Relaxed crystal structures

NaPF6 (Fm-3m), relaxed in PBE:
{"group": "Fm-3m", "cell": {"a": 7.943}, "sites": [["Na", "4a", 0, 0, 0], ["P", "4b", 0.5, 0.5, 0.5], ["F", "24e", 0.2942, 0, 0]]}

MnZrF6 (Fm-3m), relaxed in PBE:
{"group": "Fm-3m", "cell": {"a": 8.309}, "sites": [["Mn", "4a", 0, 0, 0], ["Zr", "4b", 0.5, 0.5, 0.5], ["F", "24e", 0.2561, 0, 0]]}

ZrSnF6 (Fm-3m), relaxed in PBE:
{"group": "Fm-3m", "cell": {"a": 8.909}, "sites": [["Sn", "4a", 0, 0, 0], ["Zr", "4b", 0.5, 0.5, 0.5], ["F", "24e", 0.2722, 0, 0]]}

AgTaF6 (Fm-3m), relaxed in PBE:
{"group": "Fm-3m", "cell": {"a": 8.862}, "sites": [["Ag", "4a", 0, 0, 0], ["Ta", "4b", 0.5, 0.5, 0.5], ["F", "24e", 0.2831, 0, 0]]}

InTaF6 (Fm-3m), relaxed in PBE:
{"group": "Fm-3m", "cell": {"a": 9.508}, "sites": [["In", "4a", 0, 0, 0], ["Ta", "4b", 0.5, 0.5, 0.5], ["F", "24e", 0.2977, 0, 0]]}

AgSbF6 (Fm-3m), relaxed in PBE:
{"group": "Fm-3m", "cell": {"a": 8.797}, "sites": [["Ag", "4a", 0, 0, 0], ["Sb", "4b", 0.5, 0.5, 0.5], ["F", "24e", 0.2808, 0, 0]]}

NaSbF6 (Fm-3m), relaxed in PBE:
{"group": "Fm-3m", "cell": {"a": 8.51}, "sites": [["Na", "4a", 0, 0, 0], ["Sb", "4b", 0.5, 0.5, 0.5], ["F", "24e", 0.2746, 0, 0]]}

NaTaF6 (Fm-3m), relaxed in PBE:
{"group": "Fm-3m", "cell": {"a": 8.516}, "sites": [["Na", "4a", 0, 0, 0], ["Ta", "4b", 0.5, 0.5, 0.5], ["F", "24e", 0.2743, 0, 0]]}

InNbF6 (Fm-3m), relaxed in PBE:
{"group": "Fm-3m", "cell": {"a": 9.492}, "sites": [["In", "4a", 0, 0, 0], ["Nb", "4b", 0.5, 0.5, 0.5], ["F", "24e", 0.2978, 0, 0]]}
